Relaxed structures from a DFT study of atomic H adsorbed on Si-terminated tetragonal MoSi2(112) precovered with 3.2 Cl per nm²

They can include metastable forms and reference structures, such as a clean host or a free molecule. Learned potentials proposed many of the starting structures, and made any amorphous part.

A slab (Cl4HMo24Si60), relaxed in rev-vdW-DF2 with the first 48 atoms held:
89
Lattice="12.8556 0 0 -3.222 9.6417 0 0 0 25" pbc="T T F"
Si 3.178 3.18 6
Si 9.606 3.18 6
Si -0.039 6.394 6
Si 6.389 6.394 6
Si 3.172 9.608 6
Si 9.6 9.608 6
Si 5.609 2.397 6.673
Si 12.036 2.397 6.673
Si 2.392 5.611 6.673
Si 8.82 5.611 6.673
Si -0.825 8.825 6.673
Si 5.603 8.825 6.673
Mo 1.581 1.583 7.321
Mo 8.009 1.583 7.321
Mo 4.793 4.797 7.321
Mo 11.22 4.797 7.321
Mo 1.576 8.011 7.321
Mo 8.004 8.011 7.321
Si 3.982 0.769 7.968
Si 10.41 0.769 7.968
Si 0.765 3.983 7.968
Si 7.193 3.983 7.968
Si 3.977 7.197 7.968
Si 10.404 7.197 7.968
Si 3.196 3.199 8.641
Si 9.624 3.199 8.641
Si -0.02 6.413 8.641
Si 6.407 6.413 8.641
Si 3.191 9.627 8.641
Si 9.619 9.627 8.641
Mo 5.597 2.385 9.289
Mo 12.024 2.385 9.289
Mo 2.38 5.599 9.289
Mo 8.808 5.599 9.289
Mo -0.836 8.813 9.289
Mo 5.591 8.813 9.289
Si 1.57 1.571 9.937
Si 7.997 1.571 9.937
Si 4.781 4.785 9.937
Si 11.209 4.785 9.937
Si 1.564 7.999 9.937
Si 7.992 7.999 9.937
Si 4 0.787 10.609
Si 10.428 0.787 10.609
Si 0.784 4.001 10.609
Si 7.212 4.001 10.609
Si 3.995 7.215 10.609
Si 10.423 7.215 10.609
Mo 9.625 3.197 11.25
Mo 3.189 3.199 11.251
Mo -0.02 6.406 11.252
Mo 6.408 6.415 11.254
Mo 3.192 9.628 11.251
Mo 9.619 9.626 11.251
Si 12.042 2.402 11.847
Si 5.62 2.402 11.858
Si 2.395 5.614 11.854
Si 8.821 5.618 11.857
Si -0.818 8.832 11.858
Si 5.606 8.829 11.871
Si 1.59 1.571 12.745
Si 11.208 4.801 12.748
Si 8.005 1.575 12.775
Si 4.786 4.791 12.776
Si 1.573 8.007 12.772
Si 7.995 8.009 12.771
Mo 4.018 0.797 13.131
Mo 10.441 0.798 13.149
Mo 7.219 4.014 13.131
Mo 3.997 7.217 13.122
Mo 10.433 7.223 13.13
Mo 0.802 4.018 13.167
Si 3.179 3.171 13.839
Si 9.579 3.189 13.844
Si -0.047 6.392 13.842
Si 3.171 9.596 13.849
Si 9.618 9.575 13.847
Si 6.372 6.397 13.851
Si -0.777 2.419 14.298
Si 5.63 2.477 14.464
Si 2.459 5.666 14.469
Si 8.86 5.659 14.459
Si -0.732 8.842 14.463
Si 5.616 8.858 14.48
H 5.618 8.847 15.986
Cl 5.636 2.472 16.557
Cl 2.442 5.654 16.561
Cl 8.893 5.665 16.554
Cl -0.75 8.858 16.556

A slab (Cl4HMo24Si60), relaxed in rev-vdW-DF2 with the first 48 atoms held:
89
Lattice="12.8556 0 0 -3.222 9.6417 0 0 0 25" pbc="T T F"
Si 3.178 3.18 6
Si 9.606 3.18 6
Si -0.039 6.394 6
Si 6.389 6.394 6
Si 3.172 9.608 6
Si 9.6 9.608 6
Si 5.609 2.397 6.673
Si 12.036 2.397 6.673
Si 2.392 5.611 6.673
Si 8.82 5.611 6.673
Si -0.825 8.825 6.673
Si 5.603 8.825 6.673
Mo 1.581 1.583 7.321
Mo 8.009 1.583 7.321
Mo 4.793 4.797 7.321
Mo 11.22 4.797 7.321
Mo 1.576 8.011 7.321
Mo 8.004 8.011 7.321
Si 3.982 0.769 7.968
Si 10.41 0.769 7.968
Si 0.765 3.983 7.968
Si 7.193 3.983 7.968
Si 3.977 7.197 7.968
Si 10.404 7.197 7.968
Si 3.196 3.199 8.641
Si 9.624 3.199 8.641
Si -0.02 6.413 8.641
Si 6.407 6.413 8.641
Si 3.191 9.627 8.641
Si 9.619 9.627 8.641
Mo 5.597 2.385 9.289
Mo 12.024 2.385 9.289
Mo 2.38 5.599 9.289
Mo 8.808 5.599 9.289
Mo -0.836 8.813 9.289
Mo 5.591 8.813 9.289
Si 1.57 1.571 9.937
Si 7.997 1.571 9.937
Si 4.781 4.785 9.937
Si 11.209 4.785 9.937
Si 1.564 7.999 9.937
Si 7.992 7.999 9.937
Si 4 0.787 10.609
Si 10.428 0.787 10.609
Si 0.784 4.001 10.609
Si 7.212 4.001 10.609
Si 3.995 7.215 10.609
Si 10.423 7.215 10.609
Mo 9.624 3.202 11.249
Mo 3.197 3.191 11.252
Mo -0.023 6.413 11.251
Mo 6.409 6.414 11.252
Mo 3.184 9.629 11.254
Mo 9.621 9.623 11.25
Si -0.817 8.83 11.848
Si 5.615 2.4 11.856
Si 12.039 2.402 11.857
Si 2.395 5.618 11.856
Si 8.822 5.618 11.856
Si 5.611 8.829 11.872
Si 1.571 1.586 12.744
Si 8.005 1.575 12.768
Si 4.787 4.79 12.772
Si 11.211 4.79 12.773
Si 1.584 8.001 12.751
Si 7.995 8.008 12.775
Mo 10.436 0.798 13.126
Mo 0.793 4.008 13.128
Mo 7.219 4.012 13.131
Mo 4.002 7.217 13.122
Mo 4.023 0.805 13.17
Mo 10.435 7.225 13.153
Si 3.165 3.18 13.84
Si 9.596 3.165 13.842
Si -0.022 6.362 13.847
Si 6.371 6.401 13.849
Si 3.189 9.589 13.848
Si 9.573 9.62 13.846
Si -0.788 8.857 14.3
Si -0.79 2.458 14.458
Si 5.66 2.474 14.469
Si 2.478 5.624 14.461
Si 8.866 5.625 14.454
Si 5.627 8.874 14.487
H 5.603 8.838 15.993
Cl 8.896 5.66 16.547
Cl -0.771 2.471 16.551
Cl 5.643 2.47 16.562
Cl 2.461 5.641 16.555

A slab (Cl4HMo24Si60), relaxed in rev-vdW-DF2 with the first 48 atoms held:
89
Lattice="12.8556 0 0 -3.222 9.6417 0 0 0 25" pbc="T T F"
Si 3.178 3.18 6
Si 9.606 3.18 6
Si -0.039 6.394 6
Si 6.389 6.394 6
Si 3.172 9.608 6
Si 9.6 9.608 6
Si 5.609 2.397 6.673
Si 12.036 2.397 6.673
Si 2.392 5.611 6.673
Si 8.82 5.611 6.673
Si -0.825 8.825 6.673
Si 5.603 8.825 6.673
Mo 1.581 1.583 7.321
Mo 8.009 1.583 7.321
Mo 4.793 4.797 7.321
Mo 11.22 4.797 7.321
Mo 1.576 8.011 7.321
Mo 8.004 8.011 7.321
Si 3.982 0.769 7.968
Si 10.41 0.769 7.968
Si 0.765 3.983 7.968
Si 7.193 3.983 7.968
Si 3.977 7.197 7.968
Si 10.404 7.197 7.968
Si 3.196 3.199 8.641
Si 9.624 3.199 8.641
Si -0.02 6.413 8.641
Si 6.407 6.413 8.641
Si 3.191 9.627 8.641
Si 9.619 9.627 8.641
Mo 5.597 2.385 9.289
Mo 12.024 2.385 9.289
Mo 2.38 5.599 9.289
Mo 8.808 5.599 9.289
Mo -0.836 8.813 9.289
Mo 5.591 8.813 9.289
Si 1.57 1.571 9.937
Si 7.997 1.571 9.937
Si 4.781 4.785 9.937
Si 11.209 4.785 9.937
Si 1.564 7.999 9.937
Si 7.992 7.999 9.937
Si 4 0.787 10.609
Si 10.428 0.787 10.609
Si 0.784 4.001 10.609
Si 7.212 4.001 10.609
Si 3.995 7.215 10.609
Si 10.423 7.215 10.609
Mo 3.198 3.203 11.263
Mo 9.627 3.197 11.255
Mo -0.028 6.409 11.251
Mo 6.388 6.412 11.264
Mo 3.197 9.605 11.263
Mo 9.619 9.62 11.255
Si 2.371 5.644 11.81
Si 8.828 5.619 11.843
Si 5.618 2.396 11.856
Si 12.044 2.399 11.853
Si -0.822 8.83 11.852
Si 5.603 8.832 11.857
Si 4.834 4.769 12.702
Si 8.003 8.005 12.747
Si 1.574 1.569 12.772
Si 8.021 1.567 12.764
Si 11.231 4.78 12.751
Si 1.563 8.002 12.758
Mo 4.019 0.781 13.129
Mo 10.447 0.79 13.129
Mo 0.797 4.01 13.152
Mo 7.237 4.01 13.15
Mo -2.418 7.232 13.164
Mo 4.012 7.229 13.229
Si -0.027 6.387 13.844
Si 3.19 9.578 13.844
Si 3.258 3.06 13.863
Si 9.642 3.124 13.859
Si 6.426 6.367 13.854
Si 9.613 9.588 13.852
Si 2.653 5.365 14.181
Si 8.966 5.554 14.298
Si -0.684 2.346 14.45
Si 5.871 2.261 14.463
Si 5.871 8.74 14.474
Si -0.678 8.794 14.465
H 3.47 6.677 14.945
Cl -0.668 2.395 16.545
Cl 5.818 2.329 16.556
Cl -0.69 8.824 16.558
Cl 5.801 8.773 16.565
